Relaxed surfaces of Sr9Sn3N2 (P-3m1)

Miller indices refer to the conventional cell with roughly a = 7.5 Å, c = 9.2 Å. A slab's termination, or an adsorbate's site, needn't be the most stable one. Unless it was free, the lattice is the bulk crystal's, which may come from another functional.

A (0001) slab (2 N, 3 Sn and 9 Sr atoms), relaxed in RPBE:
14
Lattice="7.5807 0 0 -3.7904 6.5651 0 0 0 21.6916" pbc="T T F"
Sr 1.941 1.121 7.9
Sr 5.64 1.121 7.9
Sr 3.79 4.324 7.9
Sn 0 4.377 7.869
N 3.79 2.188 9.097
Sn 0 0 10.846
Sr 3.79 0 10.846
Sr -1.895 3.283 10.846
Sr 1.895 3.283 10.846
N 0 4.377 12.595
Sr 0 2.242 13.792
Sn 3.79 2.188 13.822
Sr -1.849 5.444 13.792
Sr 1.849 5.444 13.792

A (0001) slab with H added as an adsorbate (1 H, 2 N, 3 Sn and 9 Sr atoms), relaxed in RPBE with the first 9 atoms held:
15
Lattice="7.5807 0 0 -3.7904 6.5651 0 0 0 21.6916" pbc="T T F"
Sr 1.941 1.121 6.65
Sr 5.64 1.121 6.65
Sr 3.79 4.324 6.65
Sn 0 4.377 6.619
N 3.79 2.188 7.847
Sn 0 0 9.596
Sr 3.79 0 9.596
Sr -1.895 3.283 9.596
Sr 1.895 3.283 9.596
N 0 4.376 11.277
Sn 3.792 2.189 12.466
Sr -0.001 2.185 12.575
Sr -1.897 5.473 12.574
Sr 1.897 5.471 12.574
H 3.788 6.564 13.662

A (0001) slab with H added as an adsorbate (1 H, 2 N, 3 Sn and 9 Sr atoms), relaxed in RPBE with the first 9 atoms held:
15
Lattice="7.5807 0 0 -3.7904 6.5651 0 0 0 21.6916" pbc="T T F"
Sr 1.941 1.121 6.65
Sr 5.64 1.121 6.65
Sr 3.79 4.324 6.65
Sn 0 4.377 6.619
N 3.79 2.188 7.847
Sn 0 0 9.596
Sr 3.79 0 9.596
Sr -1.895 3.283 9.596
Sr 1.895 3.283 9.596
N 0 4.377 11.159
Sn 3.791 2.188 12.496
Sr 0 2.37 12.663
Sr -1.738 5.38 12.663
Sr 1.738 5.38 12.662
H 0.001 4.377 14.08

A (0001) slab with OH added as an adsorbate (1 H, 2 N, 1 O, 3 Sn and 9 Sr atoms), relaxed in RPBE with the first 9 atoms held:
16
Lattice="7.5807 0 0 -3.7904 6.5651 0 0 0 21.6916" pbc="T T F"
Sr 1.941 1.121 6.65
Sr 5.64 1.121 6.65
Sr 3.79 4.324 6.65
Sn 0 4.377 6.619
N 3.79 2.188 7.847
Sn 0 0 9.596
Sr 3.79 0 9.596
Sr -1.895 3.283 9.596
Sr 1.895 3.283 9.596
N 0 4.378 11.262
Sn 3.79 2.19 12.46
Sr 0.002 2.182 12.567
Sr -1.903 5.475 12.566
Sr 1.903 5.478 12.566
O 0.001 0.002 13.844
H 0.001 0.002 14.813

A (0001) slab with OH added as an adsorbate (1 H, 2 N, 1 O, 3 Sn and 9 Sr atoms), relaxed in RPBE with the first 9 atoms held:
16
Lattice="7.5807 0 0 -3.7904 6.5651 0 0 0 21.6916" pbc="T T F"
Sr 1.941 1.121 6.65
Sr 5.64 1.121 6.65
Sr 3.79 4.324 6.65
Sn 0 4.377 6.619
N 3.79 2.188 7.847
Sn 0 0 9.596
Sr 3.79 0 9.596
Sr -1.895 3.283 9.596
Sr 1.895 3.283 9.596
N 0 4.377 11.152
Sn 3.79 2.189 12.495
Sr -0.002 2.368 12.666
Sr -1.74 5.383 12.666
Sr 1.74 5.381 12.666
O -0.001 4.378 14.17
H -0.002 4.379 15.139

A (0001) slab (4 N, 6 Sn and 18 Sr atoms, net moment 1 μB), relaxed in r2SCAN+rVV10:
28
Lattice="7.4001 0 0 -3.7 6.4087 0 0 0 30.6183" pbc="T T F"
Sr 1.882 1.087 7.894
Sr 5.518 1.087 7.894
Sr 3.7 4.236 7.894
Sn 0 4.272 7.862
N 3.7 2.136 9.069
Sn 0 0 10.728
Sr -1.839 3.211 10.79
Sr 1.839 3.211 10.79
Sr 0 6.395 10.79
N 0 4.272 12.317
Sr 0 2.233 13.711
Sr -1.766 5.292 13.711
Sr 1.766 5.292 13.711
Sn 3.7 2.136 13.818
Sn 0 4.272 16.801
Sr 1.934 1.117 16.907
Sr 5.466 1.117 16.907
Sr 3.7 4.175 16.907
N 3.7 2.136 18.301
Sr 3.7 0.013 19.829
Sr 1.861 3.198 19.829
Sr 5.539 3.198 19.829
Sn 0 0 19.89
N 0 4.272 21.549
Sr 0 2.173 22.724
Sr -1.818 5.322 22.724
Sr 1.818 5.322 22.724
Sn 3.7 2.136 22.756

A (10-10) slab (8 N, 12 Sn and 36 Sr atoms, net moment 4.6 μB), relaxed in r2SCAN+rVV10:
56
Lattice="7.4001 0 0 0 18.1739 0 0 0 28.2173" pbc="T T F"
Sn 0 0.45 8.015
Sr 3.7 17.936 8.01
Sr 1.934 3.029 8.897
Sr 5.466 3.029 8.897
Sr 1.993 12.287 9.151
Sr 5.407 12.287 9.151
Sr 0 15.638 9.643
N 3.7 1.599 9.775
Sn 3.7 15.153 9.949
Sn 3.7 5.964 10.002
Sr 0 6.088 9.969
N 3.7 10.886 10.045
Sr 1.973 9.063 10.797
Sr 5.428 9.063 10.797
Sr 1.844 0.126 11.105
Sr 5.556 0.126 11.105
N 0 7.608 11.833
Sr 3.7 3.023 11.901
N 0 16.672 11.916
Sn 0 3.117 11.973
Sn 0 12.152 11.959
Sr 3.7 11.915 12.205
Sr 1.739 15.175 12.806
Sr 5.661 15.175 12.806
Sr 1.759 6.229 13.013
Sr 5.641 6.229 13.013
Sr 0 9.257 13.936
Sn 3.7 0.041 14.131
Sn 3.7 9.046 14.087
Sr 0 18.004 14.281
Sr 1.759 2.858 15.204
Sr 5.641 2.858 15.204
Sr 1.739 12.086 15.411
Sr 5.661 12.086 15.411
Sr 3.7 15.346 16.012
Sn 0 5.97 16.244
Sr 3.7 6.064 16.316
N 0 10.589 16.301
Sn 0 15.109 16.258
N 0 1.479 16.384
Sr 1.844 8.961 17.112
Sr 5.556 8.961 17.112
Sr 1.973 0.024 17.42
Sr 5.428 0.024 17.42
Sr 0 2.999 18.248
Sn 3.7 3.123 18.216
N 3.7 16.375 18.173
Sn 3.7 12.108 18.268
N 3.7 7.488 18.442
Sr 0 11.623 18.574
Sr 1.993 14.974 19.066
Sr 5.407 14.974 19.066
Sr 1.934 6.058 19.321
Sr 5.466 6.058 19.321
Sn 0 8.637 20.202
Sr 3.7 9.324 20.208

A (01-11) slab (4 N, 6 Sn and 18 Sr atoms, net moment 0.7 μB), relaxed in r2SCAN+rVV10:
28
Lattice="7.4001 0 0 -3.7 11.1195 0 0 0 25.8744" pbc="T T F"
Sr 5.021 1.778 8.147
Sr 3.812 10.245 8.337
Sn 0.118 9.759 8.802
N -0.289 1.217 9.409
Sr -1.768 6.856 9.612
Sr 1.877 6.874 9.645
Sr 0.034 3.632 10.377
Sn 3.75 3.873 10.394
Sr 1.872 0.752 10.773
N 0.037 6.192 11.091
Sr 5.784 0.469 11.236
Sr -0.031 8.497 12.142
Sn 3.792 8.644 12.063
Sr -1.814 5.528 12.936
Sr 1.886 5.552 12.938
Sr 3.669 2.584 13.732
Sn 0.092 2.437 13.811
Sr 2.084 10.612 14.638
N 3.738 4.889 14.783
Sr -1.828 10.329 15.102
Sn 0.05 7.208 15.48
Sr 3.734 7.449 15.497
Sr 5.577 4.207 16.229
Sr 1.932 4.225 16.263
N 3.411 9.864 16.465
Sn 3.818 1.321 17.072
Sr 0.112 0.836 17.537
Sr 1.321 9.302 17.728

A (11-20) slab (6 N, 9 Sn and 27 Sr atoms, net moment 0.6 μB), relaxed in r2SCAN+rVV10:
42
Lattice="9.087 0 0 0 12.8173 0 0 0 26.5001" pbc="T T F"
Sr 2.994 7.477 7.881
Sr 6.022 5.417 8.036
Sr 8.623 9.849 8.107
Sr 6.545 2.13 9.321
N 1.452 8.632 9.326
N 7.427 4.332 9.598
Sn 5.913 8.471 9.575
Sr 2.843 10.683 9.602
Sn 3.164 4.484 9.66
Sr 0.017 6.231 9.68
Sn 0.093 12.694 9.783
Sr 0.07 3.105 11.308
Sr 2.936 7.584 11.317
Sr 3.041 1.279 11.445
Sr 6.131 5.104 11.461
Sr 0.016 9.53 11.513
Sr 6.247 11.651 11.467
Sn 6.077 2.027 13.25
N 1.62 2.168 13.25
Sr 2.817 4.302 13.25
Sn 9.082 6.397 13.25
Sr 6.132 8.579 13.25
Sn 3.137 10.636 13.25
N 7.558 10.588 13.25
Sr 0.131 12.786 13.25
Sr 6.131 5.104 15.039
Sr 0.016 9.53 14.987
Sr 6.247 11.651 15.033
Sr 3.041 1.279 15.055
Sr 0.07 3.105 15.192
Sr 2.936 7.584 15.183
Sn 0.093 12.694 16.717
Sn 3.164 4.484 16.84
Sr 0.017 6.231 16.82
N 7.427 4.332 16.902
Sn 5.913 8.471 16.925
Sr 2.843 10.683 16.898
Sr 6.545 2.13 17.179
N 1.452 8.632 17.174
Sr 8.623 9.849 18.393
Sr 6.022 5.417 18.464
Sr 2.994 7.477 18.619

A (12-31) slab (10 N, 15 Sn and 45 Sr atoms, net moment 3.1 μB), relaxed in r2SCAN+rVV10 with the first 30 atoms held:
70
Lattice="11.719 0 0 -0.0368 15.7116 0 0 0 28.536" pbc="T T F"
Sr 3.505 2.622 11.927
Sn 9.346 10.478 11.927
N 8.214 6.092 12.308
Sr 8.294 13.993 12.275
Sr 2.4 6.018 12.381
Sn 7.05 1.729 12.698
Sr 1.121 9.702 12.804
Sr 5.841 5.242 13.098
Sr 11.682 13.098 13.098
Sr 10.561 0.782 13.392
Sn 4.632 8.755 13.497
Sr 9.282 4.466 13.814
N 3.468 4.392 13.888
Sr 3.351 12.202 13.921
Sn 2.336 0.005 14.268
Sr 8.178 7.861 14.268
Sr 1.285 3.52 14.615
N 1.168 11.331 14.648
Sr 7.073 11.257 14.722
Sn 0.004 6.968 15.039
Sr 5.794 14.941 15.144
Sr 4.673 2.625 15.438
Sr 10.514 10.481 15.438
Sr 3.515 6.021 15.732
Sn 9.305 13.994 15.838
N 8.141 9.631 16.228
Sr 2.236 9.705 16.155
Sr 8.061 1.73 16.261
Sn 7.009 5.245 16.609
Sr 1.131 13.1 16.609
Sr 4.704 11.568 7.974
Sr 3.289 14.956 8.177
Sr 7.983 10.603 8.744
Sr 2.165 3.148 8.805
Sn 6.891 13.983 8.936
Sr 5.678 1.84 9.198
N 5.776 9.827 9.263
Sr 3.796 8.445 9.499
Sn 4.792 5.155 9.742
Sr 10.767 12.962 9.748
N 3.429 1.045 9.763
Sr 9.409 0.712 9.97
Sn 2.38 12.366 10.362
Sr 8.153 4.37 10.549
Sr 1.201 0.1 10.949
Sr 6.854 7.855 10.901
Sn 11.564 3.48 11.231
Sr 5.622 11.208 11.264
N 10.524 14.82 11.406
Sr 4.621 15.017 11.45
Sr 10.42 6.981 11.671
Sr 11.654 0.726 16.87
Sr 5.967 8.728 16.876
N 5.839 0.896 17.103
Sn 4.817 12.228 17.183
Sr 10.773 4.398 17.471
Sr 9.515 7.737 17.694
Sr 3.336 15.658 17.742
Sn 2.411 3.522 17.986
Sr 8.224 11.36 17.991
Sr 6.981 14.965 18.479
N 0.993 15.236 18.574
Sr 5.741 2.842 18.738
Sn 11.528 10.469 18.714
N 10.485 6.032 19.144
Sr 0.9 6.835 19.318
Sr 10.904 14 19.437
Sn 9.246 1.616 19.497
Sr 0.858 1.483 20.081
Sr 8.843 4.92 20.257

A (10-10) slab (4 N, 6 Sn and 18 Sr atoms, net moment 2.4 μB), relaxed in r2SCAN+rVV10 with the first 9 atoms held:
28
Lattice="7.4001 0 0 0 9.087 0 0 0 27.1006" pbc="T T F"
Sr 1.766 6.156 11.875
Sr 5.634 6.156 11.875
Sr 0 0 12.992
Sn 3.7 0 12.992
Sr 1.766 2.931 14.109
Sr 5.634 2.931 14.109
N 0 1.553 15.128
Sn 0 6.021 15.128
Sr 3.7 6.156 15.225
Sr 1.998 3.059 7.937
Sr 5.402 3.059 7.937
Sr 0 6.114 8.817
N 3.7 1.723 8.896
Sn 3.7 5.934 8.908
Sr 1.963 9.056 9.792
Sr 5.437 9.056 9.792
N 0 7.552 10.743
Sn 0 3.035 10.809
Sr 3.7 2.911 10.972
Sr 1.856 9.056 16.078
Sr 5.545 9.056 16.078
Sn 3.7 3.111 17.121
Sr 0 2.731 17.303
N 3.7 7.526 17.359
Sr 1.916 6.078 18.2
Sr 5.484 6.078 18.2
Sr 3.7 0.295 19.129
Sn 0 8.73 19.052

A (21-30) slab (10 N, 15 Sn and 45 Sr atoms, net moment 2.3 μB), relaxed in r2SCAN+rVV10 with the first 33 atoms held:
70
Lattice="9.087 0 0 0 19.5788 0 0 0 29.4563" pbc="T T F"
Sr 0 0.699 12.067
Sr 0 10.489 12.067
Sr 2.931 8.455 12.544
Sn 3.066 18.18 12.471
N 7.534 18.18 12.471
Sr 6.156 16.178 12.856
Sr 6.156 6.261 12.967
Sr 0 4.195 13.278
Sn 0 13.985 13.278
Sr 2.931 2.13 13.59
Sr 2.931 11.792 13.701
Sr 6.156 19.515 14.012
N 1.553 9.789 14.086
Sn 6.021 9.789 14.086
Sr 0 7.692 14.49
Sr 0 17.481 14.49
Sn 3.066 5.594 14.893
N 7.534 5.594 14.893
Sr 2.931 15.447 14.967
Sr 6.156 3.592 15.279
Sr 6.156 13.254 15.389
Sn 0 1.398 15.701
Sr 0 11.188 15.701
Sr 2.931 9.122 16.013
Sr 2.931 18.784 16.123
Sr 6.156 6.929 16.435
N 1.553 16.782 16.508
Sn 6.021 16.782 16.508
Sr 0 4.895 16.912
Sr 0 14.684 16.912
Sn 3.066 12.586 17.316
N 7.534 12.586 17.316
Sr 2.931 2.861 17.389
Sr 3.05 13.865 7.974
Sr 6.161 11.935 8.187
Sr 0.505 9.619 8.798
Sr 3.047 17.179 8.995
N 1.737 15.239 9.396
Sn 5.956 15.242 9.405
Sr 9.083 13.393 9.712
N 7.666 11.044 9.847
Sn 3.218 11.198 10.088
Sr 2.979 1.468 10.22
Sr 6.239 9.091 10.435
Sr 6.092 18.811 10.578
Sr 9.077 16.65 10.833
Sn 9.038 7.133 11.046
Sr 2.634 4.844 11.181
Sr 2.957 14.651 11.378
Sr 6.2 12.455 11.637
N 1.65 2.725 11.699
Sn 5.89 2.68 11.781
Sr 6.181 10.553 17.606
Sr 6.174 0.673 17.779
Sr 9.044 18.239 17.946
Sn 9.042 8.51 17.951
Sr 2.688 6.249 18.635
Sr 2.741 16.058 18.566
Sr 6.069 13.947 18.765
N 1.642 4.12 18.947
Sn 5.863 4.056 18.89
Sr 8.994 2.29 19.229
Sr 0.343 11.96 19.183
Sn 3.116 0.059 19.727
N 7.562 0.027 19.937
Sr 6.084 17.601 20.062
Sn 8.71 15.478 20.229
Sr 2.964 3.399 20.751
Sr 6.039 1.444 21.171
Sr 0.327 18.641 21.374

A (10-11) slab (4 N, 6 Sn and 18 Sr atoms, net moment 1.8 μB), relaxed in r2SCAN+rVV10 with the first 14 atoms held:
28
Lattice="7.4001 0 0 3.7 11.1195 0 0 0 23.414" pbc="T T F"
Sr 3.7 7.415 10.205
Sn 3.7 3.732 10.341
Sr 7.4 3.732 10.341
Sn 3.7 11.115 10.32
Sn 7.4 7.469 10.362
Sr 3.7 0.05 10.477
N 3.7 0.001 12.937
Sr 5.634 5.484 12.943
Sr 9.166 5.484 12.943
Sr 1.85 1.886 12.96
Sr 5.55 1.886 12.96
N 7.4 3.771 12.982
Sr 5.634 9.407 12.976
Sr 9.166 9.407 12.976
Sr 5.566 5.567 7.748
Sr 9.234 5.567 7.748
Sr 1.736 2.059 7.787
Sr 5.664 2.059 7.787
N 7.4 3.724 7.844
N 3.7 7.449 7.845
Sr 5.449 9.123 7.764
Sr 9.352 9.123 7.764
Sn 3.7 3.816 15.238
Sn 7.4 7.44 15.216
Sn 3.7 11.047 15.246
Sr 7.4 3.713 15.542
Sr 3.7 0.071 15.565
Sr 3.7 7.437 15.955

A (11-20) slab (6 N, 9 Sn and 27 Sr atoms, net moment 3.8 μB), relaxed in r2SCAN+rVV10 with the first 20 atoms held:
42
Lattice="9.087 0 0 0 12.8173 0 0 0 26.416" pbc="T T F"
Sr 2.931 1.117 11.316
Sr 6.156 11.701 11.316
Sr 0 3.204 11.4
Sr 0 9.613 11.4
Sr 6.156 5.292 11.484
Sr 2.931 7.525 11.484
Sn 0 0 13.25
Sr 6.156 2.233 13.25
Sn 3.066 4.272 13.25
N 7.534 4.272 13.25
Sr 0 6.409 13.25
N 1.553 8.545 13.25
Sn 6.021 8.545 13.25
Sr 2.931 10.584 13.25
Sr 6.156 5.292 15.016
Sr 2.931 7.525 15.016
Sr 0 3.204 15.1
Sr 0 9.613 15.1
Sr 2.931 1.117 15.184
Sr 6.156 11.701 15.184
Sr 2.92 1.005 7.82
Sr 6.167 11.813 7.82
Sr 8.598 3.408 7.999
Sr 0.489 9.409 7.999
N 1.442 2.23 9.324
N 7.645 10.587 9.324
Sr 2.885 4.252 9.538
Sr 6.202 8.565 9.538
Sn 5.93 2.001 9.57
Sn 0 6.409 9.619
Sn 3.157 10.816 9.57
Sr 0 0 9.669
Sn 0 6.409 16.616
Sr 0 0 16.881
Sn 5.863 2.015 16.901
Sn 3.224 10.803 16.901
N 1.657 2.021 16.966
Sr 2.695 4.165 17.049
Sr 6.392 8.653 17.049
N 7.429 10.796 16.966
Sr 3.003 0.998 18.602
Sr 6.084 11.82 18.602

A (21-30) slab (10 N, 15 Sn and 45 Sr atoms, net moment 4.4 μB), relaxed in r2SCAN+rVV10 with the first 30 atoms held:
70
Lattice="9.087 0 0 0 19.5788 0 0 0 28.9792" pbc="T T F"
Sr 0 0.699 12.067
Sr 0 10.489 12.067
Sr 2.931 8.455 12.544
Sn 3.066 18.18 12.471
N 7.534 18.18 12.471
Sr 6.156 16.178 12.856
Sr 6.156 6.261 12.967
Sr 0 4.195 13.278
Sn 0 13.985 13.278
Sr 2.931 2.13 13.59
Sr 2.931 11.792 13.701
Sr 6.156 19.515 14.012
N 1.553 9.789 14.086
Sn 6.021 9.789 14.086
Sr 0 7.692 14.49
Sr 0 17.481 14.49
Sn 3.066 5.594 14.893
N 7.534 5.594 14.893
Sr 2.931 15.447 14.967
Sr 6.156 3.592 15.279
Sr 6.156 13.254 15.389
Sn 0 1.398 15.701
Sr 0 11.188 15.701
Sr 2.931 9.122 16.013
Sr 2.931 18.784 16.123
Sr 6.156 6.929 16.435
N 1.553 16.782 16.508
Sn 6.021 16.782 16.508
Sr 0 4.895 16.912
Sr 0 14.684 16.912
Sr 3.058 13.853 7.977
Sr 6.183 11.902 8.175
Sr 0.515 9.603 8.79
Sr 3.05 17.172 9.003
N 1.739 15.238 9.397
Sn 5.956 15.233 9.403
Sr 0.002 13.382 9.703
Sr 8.607 3.806 9.897
N 7.668 11.009 9.858
Sn 3.213 11.189 10.093
Sr 3.032 1.506 10.178
Sr 6.235 9.046 10.417
Sr 6.108 18.809 10.572
Sr 9.076 16.636 10.842
Sn 9.084 7.006 10.952
Sr 2.868 4.929 11.287
N 1.463 2.887 11.416
Sr 2.956 14.643 11.381
Sr 6.197 12.433 11.625
Sn 5.944 2.698 11.693
Sr 2.934 2.88 17.203
Sn 3.171 12.599 17.171
N 7.569 12.495 17.425
Sr 6.197 0.595 17.605
Sr 6.203 10.515 17.644
Sn 9.053 8.468 17.922
Sr 0.121 18.27 18.314
Sr 2.846 16.046 18.511
Sr 2.708 6.226 18.588
N 1.672 4.099 18.845
Sn 5.867 4.085 18.836
Sr 6.103 13.903 18.811
Sr 9.061 2.151 19.171
Sr 0.411 11.916 19.159
N 7.424 0.137 19.605
Sn 3.238 0.155 19.585
Sr 6.27 17.646 20.075
Sn 8.826 15.266 20.193
Sr 3.007 3.385 20.65
Sr 6.094 1.446 21.024

A (01-12) slab (6 N, 9 Sn and 27 Sr atoms, net moment 0.4 μB), relaxed in r2SCAN+rVV10:
42
Lattice="7.4001 0 0 0 15.7117 0 0 0 26.5195" pbc="T T F"
Sr 1.965 7.846 8.029
Sr 5.485 7.846 8.017
Sr 5.043 2.772 8.141
Sr 0.083 0.302 9.287
N 0.02 7.905 9.416
N 7.102 2.656 9.556
Sr 0.027 5.2 9.695
Sn 3.733 5.42 9.669
Sn 3.726 10.307 9.657
Sn 3.819 0.09 9.791
Sr 7.399 10.322 9.766
Sr 1.853 2.646 10.993
Sr 2.068 13.103 11.324
Sr 5.455 13.161 11.383
Sr 5.757 2.568 11.511
Sr 5.58 7.802 11.585
Sr 1.863 7.852 11.597
N 3.728 13.118 13.119
Sn 0.066 15.686 13.18
Sn 0.066 5.226 13.339
Sr 3.631 5.306 13.259
Sn 0.029 10.456 13.26
Sr 3.757 10.456 13.26
Sr 3.631 15.606 13.26
N 3.728 7.794 13.4
Sr 1.863 13.06 14.923
Sr 5.58 13.11 14.934
Sr 5.757 2.633 15.008
Sr 5.455 7.751 15.136
Sr 2.068 7.809 15.195
Sr 1.853 2.554 15.526
Sn 3.819 5.111 16.729
Sr 0.027 0.001 16.825
Sr 7.399 10.59 16.753
Sn 3.726 10.605 16.863
Sn 3.733 15.492 16.85
N 7.102 2.545 16.964
N 0.02 13.008 17.103
Sr 0.083 4.899 17.233
Sr 5.043 2.429 18.378
Sr 1.965 13.066 18.49
Sr 5.485 13.066 18.502

A (21-32) slab (10 N, 15 Sn and 45 Sr atoms, net moment 2.7 μB), relaxed in r2SCAN+rVV10 with the first 28 atoms held:
70
Lattice="11.719 0 0 -2.3732 17.2042 0 0 0 25.7012" pbc="T T F"
Sn 0.004 3.181 10.859
N -1.241 11.815 10.895
Sr 4.572 11.912 10.858
Sr 3.515 2.033 11.105
Sr 8.294 10.722 11.203
Sn 7.009 0.967 11.589
Sr -0.037 9.569 11.589
Sr 3.351 8.416 11.975
Sr 8.13 17.105 12.072
Sr 7.073 7.226 12.32
N 1.168 7.323 12.283
Sn -0.078 15.957 12.319
Sr 10.514 6.225 12.658
Sr 3.468 14.827 12.658
N 8.141 5.126 13.032
Sr 2.236 5.224 12.995
Sn 7.013 13.697 12.997
Sr -1.194 12.549 13.243
Sr 5.958 4.034 13.34
Sr 9.346 2.881 13.726
Sn 2.3 11.483 13.726
Sr 1.015 1.728 14.112
Sr 5.794 10.417 14.21
N 10.55 0.635 14.42
Sr 4.737 0.538 14.457
Sn 9.305 9.269 14.456
Sr 1.131 8.139 14.795
Sr 5.804 16.741 14.795
Sr 9.286 5.282 7.327
Sr 3.632 12.826 7.771
N 8.141 3.507 8.209
Sr 2.323 3.528 8.293
Sr 5.85 2.809 8.408
Sn 6.991 12.145 8.431
Sr -1.241 10.724 8.462
N 3.438 1.44 8.815
Sr 9.401 1.677 8.774
Sr 5.751 8.541 8.773
Sr 1.391 0.196 9.074
Sn 2.305 10.018 9.082
Sr 2.376 16.376 9.51
Sn 9.248 7.753 9.648
Sr 1.065 6.746 9.836
N 3.509 14.063 9.942
Sr 5.763 15.059 9.882
Sr 9.361 13.893 10.199
Sn 4.531 5.451 10.282
Sr 8.151 4.454 10.522
Sr 1.154 12.927 10.578
N 3.403 15.598 15.242
Sr 9.244 15.731 15.21
Sn 4.642 6.996 15.261
Sr 1.196 14.582 15.427
Sr 8.132 5.679 15.468
Sr 4.649 13.428 15.83
Sn 0.087 4.81 15.876
Sn 6.977 2.445 16.204
N 5.76 10.993 16.506
Sr 3.656 3.518 16.592
Sr -0.068 10.88 16.621
Sr 7.809 12.3 16.633
Sr 3.409 10.146 16.838
Sn 2.386 0.307 16.858
Sr 10.511 1.535 16.924
Sr 6.794 8.917 17.12
N 1.084 8.794 17.221
Sr -1.034 7.632 17.521
Sr 3.484 16.67 17.558
Sn 6.805 15.443 17.668
Sr 2.324 6.815 17.751
